Relaxed crystal structures

Li2ZnSiSe4 (I-4), relaxed in HSE06:
{"group": "I-4", "cell": {"a": 5.873, "c": 10.654}, "sites": [["Li", "2a", 0, 0, 0], ["Li", "2c", 0, 0.5, 0.25], ["Zn", "2b", 0, 0, 0.5], ["Si", "2d", 0, 0.5, 0.75], ["Se", "8g", 0.2217, 0.2694, 0.6291]]}

ZnBe4S5 (I-4m2), relaxed in HSE06:
{"group": "I-4m2", "cell": {"a": 3.499, "c": 25.075}, "sites": [["Zn", "2a", 0, 0, 0], ["Be", "4e", 0, 0, 0.2023], ["Be", "4e", 0, 0, 0.3932], ["S", "4f", 0, 0.5, 0.0598], ["S", "4f", 0, 0.5, 0.6546], ["S", "2c", 0, 0.5, 0.25]]}

ZnBe4S5 (R3m), relaxed in HSE06:
{"group": "R3m", "cell": {"a": 3.51, "c": 43.28}, "sites": [["Zn", "3a", 0, 0, 0], ["Be", "3a", 0, 0, 0.1979], ["Be", "3a", 0, 0, 0.4028], ["Be", "3a", 0, 0, 0.5954], ["Be", "3a", 0, 0, 0.8004], ["S", "3a", 0, 0, 0.0537], ["S", "3a", 0, 0, 0.2464], ["S", "3a", 0, 0, 0.4512], ["S", "3a", 0, 0, 0.6436], ["S", "3a", 0, 0, 0.8488]]}

ZnBe4S5 (P3m1), relaxed in HSE06:
{"group": "P3m1", "cell": {"a": 3.506, "c": 14.439}, "sites": [["Zn", "1a", 0, 0, 0], ["S", "1a", 0, 0, 0.1609], ["Be", "1b", "1/3", "2/3", 0.208], ["S", "1b", "1/3", "2/3", 0.3532], ["Be", "1c", "2/3", "1/3", 0.4005], ["S", "1c", "2/3", "1/3", 0.5457], ["Be", "1a", 0, 0, 0.593], ["S", "1a", 0, 0, 0.7382], ["Be", "1b", "1/3", "2/3", 0.7854], ["S", "1b", "1/3", "2/3", 0.9304]]}

ZnBe2S3 (P-4m2), relaxed in HSE06:
{"group": "P-4m2", "cell": {"a": 3.549, "c": 15.309}, "sites": [["Zn", "2g", 0, 0.5, 0.096], ["Be", "2g", 0, 0.5, 0.7313], ["Be", "2g", 0, 0.5, 0.423], ["S", "1a", 0, 0, 0], ["S", "2f", 0.5, 0.5, 0.1926], ["S", "2e", 0, 0, 0.3459], ["S", "1c", 0.5, 0.5, 0.5]]}

CuZnBS3 (C2221), relaxed in HSE06:
{"group": "C222_1", "cell": {"a": 5.316, "b": 14.511, "c": 4.974}, "sites": [["Zn", "4b", 0, 0.2445, 0.25], ["B", "4b", 0, 0.9255, 0.25], ["Cu", "4b", 0, 0.5783, 0.25], ["S", "4a", 0.8017, 0, 0], ["S", "8c", 0.2249, 0.8477, 0.0447]]}

Cu2ZnB2S5 (C2), relaxed in HSE06:
{"group": "I2", "cell": {"a": 8.051, "b": 5.023, "c": 7.558, "beta": 94.56}, "sites": [["Zn", "2a", 0, 0, 0], ["B", "4c", 0.1949, 0.0285, 0.6046], ["Cu", "4c", 0.4104, 0.0155, 0.1916], ["S", "4c", 0.1364, 0.269, 0.794], ["S", "4c", 0.2176, 0.7159, 0.0822], ["S", "2b", 0.5, 0.3301, 0]]}

Cu2ZnB2S5 (P1), relaxed in HSE06:
{"group": "P1", "cell": {"a": 5.859, "b": 5.023, "c": 6.285, "alpha": 66.43, "beta": 83.49, "gamma": 64.47}, "sites": [["Cu", "1a", 0, 0, 0], ["Cu", "1a", 0.3943, 0.1901, 0.2115], ["Zn", "1a", 0.5977, 0.7968, 0.7927], ["B", "1a", 0.8046, 0.3996, 0.4068], ["B", "1a", 0.1954, 0.6232, 0.5853], ["S", "1a", 0.9348, 0.4487, 0.657], ["S", "1a", 0.0674, 0.0457, 0.337], ["S", "1a", 0.2861, 0.6222, 0.8629], ["S", "1a", 0.7093, 0.7809, 0.1381], ["S", "1a", 0.4972, 0.3149, 0.4936]]}

Cu2ZnB2S5 (P1), relaxed in r2SCAN:
{"group": "P1", "cell": {"a": 5.875, "b": 4.997, "c": 6.223, "alpha": 66.33, "beta": 83.06, "gamma": 64.67}, "sites": [["Cu", "1a", 0, 0, 0], ["Cu", "1a", 0.3948, 0.1898, 0.2122], ["Zn", "1a", 0.5972, 0.7976, 0.7929], ["B", "1a", 0.8049, 0.4013, 0.4055], ["B", "1a", 0.1959, 0.6231, 0.5874], ["S", "1a", 0.933, 0.4468, 0.6616], ["S", "1a", 0.0705, 0.0465, 0.3333], ["S", "1a", 0.2861, 0.6234, 0.8674], ["S", "1a", 0.7091, 0.7878, 0.136], ["S", "1a", 0.4972, 0.3124, 0.4927]]}

Cu2ZnB2S5 (Cm), relaxed in HSE06:
{"group": "Im", "cell": {"a": 17.108, "b": 3.353, "c": 5.332, "beta": 89.94}, "sites": [["Zn", "2a", 0, 0, 0], ["B", "2a", 0.609, 0, 0.9881], ["Cu", "2a", 0.2034, 0, -0.0044], ["B", "2a", 0.7974, 0, 0.9942], ["Cu", "2a", 0.3981, 0, -0.0056], ["S", "2a", 0.5169, 0, 0.7907], ["S", "2a", 0.1036, 0, 0.7038], ["S", "2a", 0.7026, 0, 0.7939], ["S", "2a", 0.3013, 0, 0.7052], ["S", "2a", 0.8855, 0, 0.7824]]}

Cu2ZnB2S5 (C2), relaxed in HSE06:
{"group": "I2", "cell": {"a": 8.501, "b": 5.058, "c": 8.071, "beta": 83.22}, "sites": [["Zn", "2a", 0, 0, 0], ["B", "4c", 0.1349, 0.1219, 0.5773], ["Cu", "4c", 0.394, 1.0163, 0.1956], ["S", "4c", 0.1002, 0.2742, 0.7788], ["S", "4c", 0.2151, 0.7561, 0.0795], ["S", "2b", 0.5, 0.3604, 0]]}
